Relaxed crystal structures

CrSbO3 (R-3), relaxed in r2SCAN+U:
{"group": "R-3", "cell": {"a": 4.998, "c": 21.439}, "sites": [["Cr", "6c", 0, 0, 0.3333], ["Sb", "6c", 0, 0, 0.0962], ["O", "18f", 0.3447, -0.0002, 0.0517]]}

CrSb3O6 (C2), relaxed in r2SCAN+U:
{"group": "C2", "cell": {"a": 7.254, "b": 7.555, "c": 4.902, "beta": 97.99}, "sites": [["Cr", "2a", 0, 0, 0], ["Sb", "2a", 0, 0.5893, 0], ["Sb", "4c", 0.2311, 0.2146, 0.5174], ["O", "4c", 0.0107, 0.2116, 0.7495], ["O", "4c", 0.1206, 0.8025, 0.812], ["O", "4c", 0.2331, 0.9748, 0.2956]]}

CrSb3O6 (R3m), relaxed in r2SCAN+U:
{"group": "R3m", "cell": {"a": 11.506, "c": 4.894}, "sites": [["Cr", "3a", 0, 0, 0], ["Sb", "9b", 0.8933, 0.1067, 0.5593], ["O", "9b", 0.9163, 0.0837, 0.1835], ["O", "9b", 0.0775, 0.9225, 0.7042]]}
